Relaxed structures from a DFT study of interstitial H in amorphous In-Ga-Zn oxide (In:Ga:Zn = 5:1:3)

They can include metastable forms and reference structures, such as a clean host or a free molecule. Learned potentials proposed many of the starting structures, and made any amorphous part.

A periodic cell (Ga8HIn40O96Zn24, charge -1), relaxed in r2SCAN:
169
Lattice="13.0195 0 0 0 13.0195 0 0 0 13.0195" pbc="T T T"
O 5.53 0.479 0.106
O 10.84 10.473 0.095
In 12.839 6.3 0.17
O 0.527 8.434 0.189
In 1.286 1.122 0.251
In 2.72 8.884 0.351
O 9.517 2.312 0.502
O 12.192 0.542 0.588
O 11.082 7.21 0.608
In 8.946 7.286 0.569
O 6.939 7.926 0.581
In 11.605 2.749 0.718
In 7.874 3.708 0.739
O 4.037 5.07 0.654
In 3.849 12.317 0.66
Ga 6.244 9.583 0.935
O 2.46 10.846 0.878
In 2.091 4.238 1.025
In 5.143 6.856 1.035
O 5.904 3.054 1.188
O 0.585 2.768 1.392
In 11.816 9.083 1.418
Zn 9.09 0.621 1.461
Zn 9.369 10.78 1.508
O 4.712 8.911 1.736
O 7.386 10.873 1.674
O 2.386 0.541 1.996
Zn 5.756 1.144 1.995
O 0.591 5.721 2.033
O 9.626 8.935 2.036
Zn 12.138 12.687 2.335
O 11.01 3.736 2.49
O 2.13 8.588 2.539
O 10.15 12.348 2.523
O 8.825 6.258 2.626
Zn 1.628 10.605 2.596
O 12.719 10.823 2.565
O 4.865 12.432 2.642
O 7.59 0.612 2.691
In 4.784 4.039 2.741
O 2.833 3.397 2.765
O 7.903 3.844 2.806
O 5.622 5.919 2.781
Ga 1.661 1.982 3.284
Ga 9.58 4.458 3.405
Zn 0.972 7.321 3.357
O 12.041 8.314 3.427
O 0.104 0.842 3.532
In 6.584 11.628 3.516
O 5.448 2.176 3.632
In 12.513 4.739 3.567
Zn 7.248 5.841 3.676
H 2.749 6.083 3.666
In 10.037 7.646 3.664
In 3.879 9.038 3.677
Zn 3.286 12.685 3.816
In 7.54 2.137 4.113
O 2.718 10.864 4.202
O 10.726 5.672 4.332
O 0.766 3.347 4.397
O 5.666 10.001 4.401
Zn 9.624 12.228 4.369
In 12.375 10.162 4.574
O 2.794 1.264 4.813
O 9.162 3.289 4.909
In 2.218 4.822 4.88
O 0.494 6.211 4.904
O 4.271 4.314 5.002
O 7.798 12.341 5.113
O 4.342 7.609 5.158
Ga 12.806 0.597 5.278
O 10.436 10.654 5.251
O 10.882 0.567 5.5
In 4.616 2.318 5.548
O 9.118 7.908 5.513
O 0.873 9.146 5.514
O 6.971 5.581 5.563
O 0.106 11.863 5.77
Zn 4.99 5.904 5.902
O 6.711 2.347 6.008
Zn 10.377 2.343 6.078
Zn 10.801 5.76 6.249
In 5.363 9.022 6.264
Zn 0.452 7.495 6.375
In 1.937 10.668 6.441
O 11.491 3.928 6.554
O 0.431 1.617 6.687
In 7.814 3.958 6.706
Zn 7.966 6.886 6.759
O 3.273 12.248 6.786
In 10.19 8.893 6.945
Ga 7.363 12.066 6.899
O 1.582 4.436 6.96
In 10.957 12.009 6.962
In 2.333 0.952 7.239
Ga 0.104 3.394 7.174
O 11.608 7.253 7.192
O 6.321 10.601 7.297
O 9.195 5.404 7.389
O 3.614 9.596 7.351
O 3.88 2.284 7.472
O 6.436 7.742 7.513
O 11.631 10.116 7.592
O 9.261 2.501 7.679
O 6.349 0.268 7.824
O 4.463 5.477 7.799
O 8.982 11.867 7.815
Zn 4.547 11.353 7.934
O 1.268 7.577 8.158
Zn 7.645 1.642 8.339
In 2.164 5.607 8.587
O 8.934 8.535 8.573
O 11.999 12.731 8.569
O 6.831 3.494 8.655
In 10.399 4.059 8.679
O 1.469 10.637 8.713
Zn 7.055 9.331 8.753
O 12.335 3.122 8.905
In 4.708 3.61 8.888
In 5.413 6.8 9.247
In 12.338 7.189 9.212
In 2.815 8.839 9.204
O 1.73 0.687 9.297
In 12.409 10.811 9.342
Zn 5.693 0.272 9.685
O 0.347 5.519 9.72
O 5.157 8.866 9.652
Ga 8.684 11.818 9.703
In 12.58 1.243 9.772
O 7.451 6.366 9.789
O 4.396 11.801 9.841
O 2.813 3.996 9.92
O 10.508 6.09 9.894
O 3.292 6.861 9.857
Ga 9.025 7.276 9.926
O 7.894 0.502 10.035
O 7.318 10.705 10.141
O 4.77 1.878 10.327
O 12.109 8.905 10.411
O 10.283 11.216 10.43
In 2.255 11.784 10.396
O 9.389 3.598 10.468
In 7.386 4.453 10.541
In 2.628 2.014 10.689
O 5.295 4.943 10.682
Zn 5.454 10.35 10.812
Zn 0.288 4.13 11.012
O 10.946 1.073 11.096
O 2.385 9.709 11.155
O 0.084 11.554 11.233
In 8.982 1.638 11.449
O 0.591 2.206 11.397
Zn 10.344 9.503 11.378
Zn 10.21 5.035 11.624
In 3.447 5.607 11.588
O 9.164 8.08 11.575
Zn 0.473 9.608 11.673
O 7.206 2.825 11.882
O 2.643 0.066 12.007
In 11.212 12.307 12.122
O 1.454 5.303 12.317
In 5.14 2.461 12.361
O 11.833 4.444 12.434
O 3.912 7.492 12.506
O 3.061 2.685 12.68
O 8.543 5.346 12.652
O 5.559 10.788 12.693
O 8.799 12.758 12.73
Zn 6.989 12.171 12.863

A periodic cell (Ga8HIn40O96Zn24, charge -1), relaxed in HSE06:
169
Lattice="13.0195 0 0 0 13.0195 0 0 0 13.0195" pbc="T T T"
O 5.489 0.471 0.143
O 10.841 10.481 0.099
In 1.254 1.142 0.233
In 12.837 6.303 0.185
O 0.532 8.44 0.199
In 2.722 8.881 0.36
O 9.52 2.325 0.496
O 12.182 0.548 0.584
O 11.091 7.231 0.59
In 8.957 7.283 0.567
O 6.953 7.911 0.6
In 11.59 2.775 0.721
In 7.869 3.708 0.722
O 4.024 5.089 0.651
In 3.791 12.381 0.719
Ga 6.26 9.573 0.94
O 2.509 10.83 0.896
In 2.09 4.234 1.011
In 5.147 6.862 1.036
O 5.906 3.064 1.17
O 0.565 2.792 1.333
In 11.814 9.092 1.414
Zn 9.086 0.63 1.472
Zn 9.372 10.783 1.53
O 4.735 8.896 1.749
O 7.383 10.86 1.716
O 2.353 0.54 1.963
Zn 5.762 1.155 2.021
O 0.583 5.718 2.032
O 9.64 8.931 2.036
Zn 12.148 12.702 2.338
O 11.026 3.74 2.499
O 2.147 8.577 2.539
O 10.152 12.357 2.532
O 8.846 6.27 2.644
Zn 1.636 10.591 2.595
O 12.728 10.83 2.571
O 7.595 0.644 2.716
O 2.85 3.349 2.701
In 4.764 4.051 2.716
O 4.864 12.453 2.692
O 7.926 3.867 2.778
O 5.622 5.907 2.764
Ga 1.705 1.961 3.298
Zn 0.968 7.314 3.34
Ga 9.598 4.478 3.395
O 12.044 8.334 3.414
O 0.127 0.849 3.549
In 6.57 11.607 3.533
O 5.453 2.232 3.626
In 12.531 4.732 3.569
H 2.752 6.039 3.638
Zn 7.246 5.836 3.659
In 10.057 7.651 3.663
In 3.885 9.024 3.674
Zn 3.321 12.638 3.915
In 7.532 2.196 4.089
O 2.714 10.832 4.213
O 10.756 5.679 4.321
O 0.808 3.36 4.368
O 5.642 9.996 4.417
Zn 9.626 12.224 4.38
In 12.377 10.177 4.568
O 2.834 1.264 4.803
O 9.157 3.311 4.891
In 2.211 4.84 4.904
O 0.505 6.22 4.903
O 4.247 4.325 5.002
O 7.793 12.285 5.11
O 4.323 7.61 5.161
Ga 12.815 0.596 5.291
O 10.461 10.663 5.26
O 10.898 0.572 5.52
In 4.622 2.35 5.539
O 9.163 7.907 5.516
O 0.836 9.167 5.549
O 6.977 5.579 5.556
O 0.109 11.865 5.776
Zn 4.997 5.905 5.904
O 6.71 2.367 5.982
Zn 10.367 2.357 6.06
Zn 10.805 5.754 6.244
In 5.331 9.017 6.271
Zn 0.458 7.496 6.387
O 11.502 3.923 6.536
In 1.91 10.663 6.471
O 0.471 1.63 6.676
In 7.809 3.96 6.702
Zn 7.971 6.895 6.741
O 3.243 12.244 6.779
Ga 7.359 12.049 6.898
O 1.565 4.454 6.974
In 10.212 8.873 6.964
In 10.957 12.01 6.97
Ga 0.1 3.393 7.182
O 11.617 7.243 7.209
In 2.349 0.955 7.266
O 6.298 10.598 7.283
O 9.195 5.391 7.38
O 3.591 9.592 7.362
O 3.887 2.287 7.459
O 6.421 7.734 7.492
O 11.597 10.13 7.625
O 9.249 2.516 7.661
O 6.363 0.267 7.816
O 4.467 5.475 7.807
O 8.982 11.881 7.807
Zn 4.525 11.341 7.928
O 1.272 7.568 8.179
Zn 7.654 1.64 8.345
O 8.923 8.493 8.549
O 6.814 3.49 8.642
In 2.155 5.603 8.607
O 12.005 12.732 8.573
In 10.38 4.051 8.671
Zn 7.05 9.322 8.726
O 1.465 10.641 8.728
O 12.298 3.105 8.885
In 4.696 3.613 8.887
In 5.413 6.791 9.24
In 12.338 7.174 9.219
In 2.816 8.828 9.215
O 1.738 0.688 9.305
In 12.413 10.817 9.348
O 5.152 8.845 9.645
Zn 5.67 0.272 9.657
O 0.338 5.506 9.716
Ga 8.688 11.824 9.694
In 12.567 1.249 9.77
O 7.443 6.349 9.796
O 4.386 11.792 9.836
O 2.812 3.987 9.91
O 10.501 6.081 9.882
O 3.292 6.852 9.863
Ga 9.016 7.261 9.924
O 7.914 0.507 10.033
O 7.323 10.705 10.093
O 4.765 1.876 10.329
O 12.113 8.895 10.396
O 10.276 11.22 10.441
In 2.255 11.778 10.409
O 9.372 3.592 10.457
In 7.368 4.431 10.516
In 2.627 2.016 10.688
O 5.288 4.946 10.671
Zn 5.477 10.341 10.798
Zn 0.292 4.144 11.038
O 10.94 1.055 11.093
O 2.383 9.705 11.147
O 0.077 11.538 11.234
O 0.59 2.21 11.371
Zn 10.349 9.501 11.378
In 8.984 1.631 11.456
Zn 10.198 5.029 11.611
In 3.456 5.617 11.595
O 9.169 8.071 11.567
Zn 0.476 9.586 11.66
O 7.203 2.825 11.874
O 2.61 0.066 12.015
In 11.223 12.302 12.119
O 1.457 5.323 12.323
In 5.141 2.44 12.364
O 11.825 4.462 12.437
O 3.908 7.495 12.522
O 3.073 2.696 12.653
O 8.558 5.347 12.674
O 5.62 10.756 12.677
O 8.769 12.781 12.747
Zn 6.969 12.172 12.892

A periodic cell (Ga8HIn40O96Zn24, charge -1), relaxed in r2SCAN:
169
Lattice="13.0195 0 0 0 13.0195 0 0 0 13.0195" pbc="T T T"
O 5.533 0.569 0.118
In 12.883 6.323 0.07
O 10.838 10.456 0.098
O 0.564 8.441 0.174
In 1.259 1.09 0.264
In 2.771 8.929 0.288
O 11.102 7.221 0.503
O 12.198 0.511 0.635
O 9.525 2.312 0.571
In 8.959 7.296 0.571
O 6.973 7.984 0.608
In 3.881 12.361 0.615
In 11.603 2.726 0.725
In 7.877 3.71 0.764
O 2.484 10.886 0.847
O 3.936 5.202 0.857
Ga 6.265 9.659 0.857
In 2.057 4.21 1.038
In 5.178 6.937 1.096
O 5.872 3.163 1.176
O 0.573 2.74 1.449
In 11.828 9.061 1.387
Zn 9.063 0.626 1.517
Zn 9.365 10.773 1.496
O 7.397 10.918 1.65
O 4.729 9.013 1.679
O 2.401 0.592 1.982
Zn 5.696 1.237 1.99
O 0.611 5.766 1.979
O 9.669 8.922 2.04
Zn 12.107 12.656 2.366
O 11.043 3.754 2.487
O 2.185 8.582 2.475
Zn 1.627 10.62 2.536
O 12.715 10.787 2.545
O 10.13 12.33 2.544
O 8.896 6.242 2.643
O 4.856 12.462 2.614
O 7.536 0.683 2.713
In 4.71 4.129 2.719
O 7.925 3.886 2.819
O 5.655 5.982 2.823
O 2.703 3.533 2.91
Zn 0.966 7.37 3.25
Ga 1.618 1.968 3.266
Ga 9.634 4.452 3.432
O 12.099 8.264 3.395
In 12.596 4.748 3.502
In 6.588 11.689 3.478
O 0.117 0.765 3.55
O 5.357 2.27 3.622
In 3.884 9.126 3.623
Zn 7.294 5.818 3.678
In 10.088 7.63 3.667
Zn 3.271 12.677 3.775
In 7.463 2.23 4.117
O 2.667 10.872 4.173
O 10.843 5.665 4.354
O 5.655 10.059 4.364
Zn 9.635 12.202 4.391
O 0.593 3.241 4.457
In 12.397 10.139 4.552
O 2.779 1.227 4.769
O 0.912 6.17 4.769
O 9.141 3.317 4.926
O 4.199 4.472 4.946
O 4.296 7.634 5.074
O 7.817 12.309 5.091
In 2.127 4.475 5.216
O 10.465 10.602 5.238
Ga 12.776 0.643 5.299
O 10.853 0.566 5.51
O 9.152 7.888 5.495
O 0.845 9.115 5.54
In 4.518 2.418 5.566
O 6.974 5.608 5.568
O 0.05 11.878 5.788
Zn 5.012 5.973 5.873
O 6.597 2.479 5.973
Zn 10.302 2.321 6.103
In 5.319 9.049 6.187
Zn 10.744 5.732 6.276
Zn 0.564 7.385 6.347
H 2.616 3.005 6.391
In 1.847 10.68 6.472
O 11.373 3.901 6.69
Zn 7.967 6.922 6.744
O 0.333 1.63 6.773
In 7.751 3.974 6.776
O 3.162 12.265 6.819
In 10.215 8.896 6.916
Ga 7.407 12.031 6.876
In 11.003 11.978 6.947
O 1.138 4.771 7.133
O 11.662 7.228 7.122
In 2.331 1.066 7.196
O 6.262 10.629 7.245
Ga 13 3.383 7.322
O 3.545 9.556 7.287
O 9.136 5.438 7.421
O 6.411 7.802 7.447
O 11.654 10.083 7.621
O 4.218 1.921 7.671
O 9.203 2.539 7.696
O 6.54 0.296 7.803
O 4.565 5.452 7.806
O 9.021 11.694 7.758
Zn 4.454 11.253 7.865
O 1.26 7.606 8.209
Zn 7.705 1.644 8.533
O 8.894 8.449 8.492
O 11.927 12.743 8.611
In 10.327 4.08 8.715
Zn 7.068 9.385 8.667
O 1.425 10.633 8.731
O 6.832 3.502 8.755
In 2.026 5.657 8.78
In 4.704 3.628 8.945
Zn 5.085 0.544 9.013
O 12.31 3.182 9.08
In 5.389 6.923 9.143
In 12.259 7.242 9.179
In 2.8 8.861 9.215
O 1.705 0.745 9.285
In 12.359 10.824 9.383
O 5.088 8.977 9.591
Ga 8.747 11.804 9.658
O 4.301 11.864 9.716
In 12.59 1.229 9.81
O 2.758 3.968 9.821
O 10.434 6.118 9.884
O 7.306 6.383 9.872
O 3.364 6.837 9.897
Ga 8.929 7.273 9.921
O 8.244 0.512 10.012
O 0.281 5.707 9.995
O 7.381 10.673 10.082
O 4.693 1.889 10.342
O 12.087 8.913 10.436
In 2.217 11.819 10.369
O 9.39 3.633 10.521
O 10.316 11.19 10.45
In 7.37 4.457 10.637
In 2.603 2.043 10.741
Zn 5.501 10.54 10.685
Zn 0.206 4.099 11.015
O 5.242 4.608 11.021
O 11.046 1.127 11.227
O 2.384 9.72 11.158
O 0.091 11.575 11.251
Zn 10.332 9.475 11.393
In 9.062 1.651 11.508
O 0.594 2.207 11.457
Zn 10.222 5.083 11.646
O 9.105 8.088 11.559
In 3.499 5.626 11.693
Zn 0.472 9.621 11.665
O 7.277 2.771 11.929
O 2.63 0.086 11.994
In 11.198 12.3 12.155
In 5.166 2.581 12.303
O 1.502 5.264 12.314
O 11.826 4.443 12.468
O 4.004 7.52 12.498
O 5.589 10.871 12.613
O 3.075 2.739 12.722
O 8.524 5.361 12.66
Zn 6.992 12.286 12.838
O 8.842 12.753 12.782

A periodic cell (Ga8HIn40O96Zn24, charge -1), relaxed in HSE06:
169
Lattice="13.0195 0 0 0 13.0195 0 0 0 13.0195" pbc="T T T"
O 5.493 0.567 0.133
In 12.886 6.322 0.102
O 10.836 10.461 0.105
In 1.221 1.1 0.245
O 0.566 8.445 0.184
In 2.773 8.927 0.294
O 11.114 7.232 0.505
O 12.184 0.513 0.631
O 9.531 2.321 0.566
In 8.972 7.292 0.571
O 6.989 7.973 0.625
In 11.59 2.749 0.741
In 7.876 3.708 0.748
In 3.826 12.424 0.662
O 3.936 5.215 0.842
Ga 6.282 9.652 0.865
O 2.53 10.872 0.858
In 2.065 4.195 1.008
In 5.185 6.944 1.095
O 5.877 3.166 1.157
O 0.557 2.755 1.395
In 11.828 9.069 1.387
Zn 9.055 0.629 1.525
Zn 9.367 10.771 1.523
O 4.753 8.997 1.692
O 7.397 10.901 1.695
O 2.368 0.581 1.949
Zn 5.707 1.247 2.002
O 0.618 5.762 1.989
O 9.685 8.915 2.045
Zn 12.114 12.669 2.37
O 11.057 3.761 2.5
O 2.202 8.572 2.476
Zn 1.632 10.606 2.528
O 12.721 10.793 2.553
O 10.131 12.338 2.555
O 4.856 12.487 2.646
O 7.539 0.71 2.737
In 4.7 4.134 2.689
O 8.917 6.251 2.664
O 2.728 3.483 2.834
O 7.945 3.901 2.792
O 5.654 5.968 2.801
Ga 1.655 1.956 3.271
Zn 0.971 7.368 3.255
Ga 9.646 4.469 3.426
O 12.106 8.281 3.389
In 12.609 4.75 3.503
In 6.576 11.684 3.489
O 0.127 0.783 3.562
O 5.362 2.315 3.615
In 3.892 9.124 3.618
Zn 7.291 5.821 3.657
In 10.111 7.633 3.667
Zn 3.292 12.645 3.839
In 7.451 2.281 4.099
O 2.664 10.849 4.169
O 0.639 3.266 4.425
O 10.869 5.669 4.352
O 5.631 10.073 4.381
Zn 9.635 12.196 4.403
In 12.4 10.153 4.55
O 2.805 1.232 4.758
O 0.921 6.179 4.79
O 9.136 3.332 4.907
O 4.161 4.494 4.918
O 4.302 7.65 5.072
O 7.811 12.269 5.089
O 10.486 10.608 5.248
Ga 12.781 0.637 5.308
In 2.114 4.491 5.256
O 10.865 0.569 5.531
O 9.2 7.885 5.499
In 4.509 2.453 5.551
O 6.98 5.61 5.554
O 0.813 9.134 5.575
Zn 5.015 5.972 5.849
O 0.05 11.878 5.791
O 6.584 2.511 5.95
Zn 10.288 2.334 6.087
In 5.298 9.059 6.194
Zn 10.745 5.73 6.276
H 2.644 3.017 6.381
Zn 0.568 7.397 6.37
In 1.823 10.676 6.508
O 11.375 3.899 6.691
Zn 7.969 6.928 6.716
O 0.369 1.645 6.754
In 7.734 3.982 6.779
O 3.133 12.259 6.813
In 10.235 8.875 6.938
Ga 7.398 12.03 6.875
In 10.999 11.977 6.954
In 2.341 1.064 7.214
O 1.141 4.751 7.162
O 11.667 7.219 7.152
O 6.244 10.636 7.238
Ga 12.99 3.375 7.339
O 3.527 9.551 7.297
O 9.128 5.427 7.412
O 6.415 7.816 7.428
O 11.624 10.096 7.646
O 4.215 1.922 7.655
O 9.186 2.554 7.677
O 6.538 0.3 7.798
O 4.622 5.44 7.798
O 9.017 11.719 7.754
Zn 4.432 11.248 7.865
O 1.262 7.591 8.242
Zn 7.711 1.639 8.53
O 8.897 8.429 8.489
Zn 7.077 9.387 8.641
O 11.941 12.739 8.607
In 10.307 4.069 8.705
O 1.421 10.629 8.747
O 6.82 3.495 8.75
In 1.998 5.644 8.816
In 4.695 3.623 8.935
Zn 5.087 0.542 9.017
O 12.273 3.157 9.07
In 5.398 6.918 9.115
In 12.251 7.228 9.197
In 2.807 8.843 9.226
O 1.705 0.739 9.289
In 12.359 10.828 9.388
O 5.075 8.953 9.582
Ga 8.75 11.81 9.653
O 4.293 11.857 9.713
In 12.581 1.224 9.81
O 2.753 3.94 9.783
O 10.423 6.108 9.874
O 7.296 6.371 9.881
O 3.377 6.808 9.889
Ga 8.92 7.26 9.923
O 8.257 0.517 10.011
O 0.257 5.685 9.994
O 7.383 10.676 10.047
O 4.686 1.888 10.339
O 12.087 8.907 10.425
In 2.218 11.811 10.378
O 9.374 3.63 10.51
O 10.311 11.192 10.456
In 7.352 4.438 10.618
In 2.601 2.038 10.732
Zn 5.512 10.519 10.676
Zn 0.198 4.099 11.046
O 5.232 4.593 11.023
O 11.037 1.098 11.214
O 2.382 9.709 11.152
O 0.083 11.558 11.252
O 0.593 2.205 11.433
Zn 10.333 9.475 11.395
In 9.065 1.644 11.512
Zn 10.212 5.074 11.636
O 9.117 8.075 11.557
In 3.517 5.641 11.704
Zn 0.475 9.6 11.654
O 7.279 2.771 11.921
O 2.594 0.085 11.998
In 11.204 12.292 12.155
In 5.165 2.579 12.294
O 1.508 5.29 12.316
O 11.818 4.458 12.48
O 4.002 7.527 12.513
O 5.644 10.84 12.6
O 3.08 2.748 12.689
O 8.537 5.36 12.679
Zn 6.965 12.292 12.838
O 8.81 12.776 12.791

A periodic cell (Ga8HIn40O96Zn24, charge -1), relaxed in r2SCAN:
169
Lattice="13.0195 0 0 0 13.0195 0 0 0 13.0195" pbc="T T T"
O 10.783 10.519 0.094
O 5.453 0.52 0.208
In 1.222 1.1 0.178
O 4.321 4.831 0.273
O 0.525 8.473 0.273
O 9.478 2.337 0.51
In 8.96 7.319 0.548
O 11.086 7.283 0.503
O 6.946 7.937 0.498
In 2.657 8.767 0.548
O 12.119 0.577 0.57
In 12.819 6.152 0.618
In 11.582 2.741 0.746
In 3.813 12.318 0.667
In 7.861 3.748 0.794
In 5.213 6.76 0.92
Ga 6.221 9.578 0.898
In 2.322 4.056 0.984
O 2.597 10.728 1.021
O 0.614 2.78 1.348
O 5.955 3.023 1.338
In 11.805 9.142 1.378
Zn 8.999 0.665 1.466
Zn 9.318 10.808 1.509
O 4.761 8.837 1.731
O 7.333 10.883 1.684
O 2.112 0.246 1.925
O 9.621 8.966 2.034
Zn 5.619 1.198 2.128
Zn 12.03 12.785 2.337
O 3.139 2.768 2.431
O 12.721 10.938 2.548
Zn 1.61 11.402 2.531
O 10.081 12.391 2.53
O 11.065 3.634 2.567
O 8.868 6.261 2.613
O 2.309 8.085 2.593
O 7.537 0.632 2.738
O 5.673 5.865 2.688
H 2.668 6.357 2.659
In 4.714 4.054 2.843
O 2.688 5.375 2.767
O 4.765 12.517 2.825
O 7.998 3.857 2.86
Ga 1.687 1.908 3.243
In 12.678 4.923 3.21
O 11.994 8.454 3.435
Ga 9.691 4.439 3.462
In 6.558 11.68 3.512
O 0.073 0.868 3.558
Zn 7.285 5.768 3.631
In 10.034 7.654 3.646
In 3.849 9.103 3.605
O 5.506 2.263 3.787
Zn 0.858 7.878 3.753
O 0.857 3.45 4.139
In 7.574 2.165 4.168
O 2.596 10.824 4.186
O 10.862 5.709 4.29
O 5.565 10.089 4.417
Zn 9.565 12.284 4.377
Zn 3.473 12.564 4.352
In 12.319 10.332 4.542
O 2.777 1.294 4.876
O 0.711 6.307 4.882
O 9.179 3.335 4.981
O 4.166 4.369 5.013
In 2.163 4.818 4.962
O 4.255 7.609 5.11
O 7.757 12.374 5.135
Ga 12.766 0.64 5.303
O 10.395 10.734 5.266
O 10.858 0.595 5.532
O 6.942 5.583 5.533
O 9.151 7.909 5.507
O 0.762 9.128 5.451
In 4.643 2.377 5.641
O 0.134 11.907 5.777
Zn 4.991 5.962 5.912
O 6.751 2.352 6.106
Zn 10.369 2.363 6.146
Zn 10.805 5.758 6.212
In 5.293 9.025 6.228
In 1.883 10.645 6.434
Zn 0.432 7.491 6.457
O 11.46 3.954 6.63
O 3.312 12.263 6.594
O 0.42 1.684 6.67
In 7.818 4.008 6.742
Zn 7.953 6.919 6.731
In 10.222 8.872 6.95
Ga 7.318 12.079 6.911
O 1.509 4.453 7.001
In 10.876 12.042 7.001
In 2.319 0.953 7.193
O 11.622 7.226 7.229
Ga 0.05 3.411 7.282
O 3.572 9.632 7.327
O 6.296 10.588 7.259
O 9.197 5.459 7.374
O 3.845 2.308 7.521
O 6.384 7.736 7.453
O 11.617 10.152 7.575
O 9.241 2.518 7.733
O 6.259 0.249 7.835
O 4.406 5.484 7.768
O 8.927 11.93 7.841
Zn 4.552 11.419 7.879
O 1.256 7.598 8.195
Zn 7.57 1.662 8.297
O 8.904 8.541 8.524
In 2.166 5.619 8.599
O 1.437 10.679 8.636
O 11.995 12.754 8.558
O 6.826 3.526 8.671
In 10.357 4.096 8.715
Zn 7.03 9.347 8.719
In 4.714 3.643 8.928
O 12.288 3.148 8.973
O 1.73 0.68 9.242
In 5.409 6.816 9.216
In 2.817 8.865 9.197
In 12.343 7.169 9.29
In 12.393 10.826 9.342
O 5.145 8.886 9.623
Zn 5.676 0.318 9.743
O 7.466 6.389 9.736
Ga 8.634 11.857 9.728
In 12.536 1.257 9.788
O 0.4 5.532 9.808
O 3.286 6.897 9.84
O 4.368 11.831 9.785
O 10.504 6.103 9.905
Ga 9.023 7.304 9.902
O 7.828 0.539 10.044
O 2.802 4.012 9.955
O 7.279 10.719 10.107
O 4.784 1.934 10.392
O 12.106 8.931 10.412
O 10.244 11.235 10.415
In 2.231 11.773 10.361
O 9.36 3.642 10.51
In 2.643 1.979 10.642
In 7.366 4.507 10.572
O 5.295 5.048 10.564
Zn 5.428 10.384 10.788
O 10.875 1.083 11.072
O 2.357 9.729 11.097
Zn 0.302 4.181 11.15
O 0.048 11.557 11.233
O 0.59 2.203 11.362
Zn 10.343 9.52 11.376
In 8.919 1.686 11.463
In 3.388 5.623 11.528
O 9.14 8.117 11.54
Zn 10.214 5.073 11.666
Zn 0.494 9.573 11.693
O 7.149 2.898 11.928
O 2.6 13.014 11.989
In 11.158 12.329 12.102
In 5.098 2.6 12.49
O 11.808 4.445 12.498
O 1.463 5.295 12.514
O 3.009 2.528 12.644
O 3.809 7.424 12.584
O 8.518 5.377 12.664
O 5.544 10.814 12.676
O 8.728 12.796 12.735
Zn 6.916 12.237 12.91
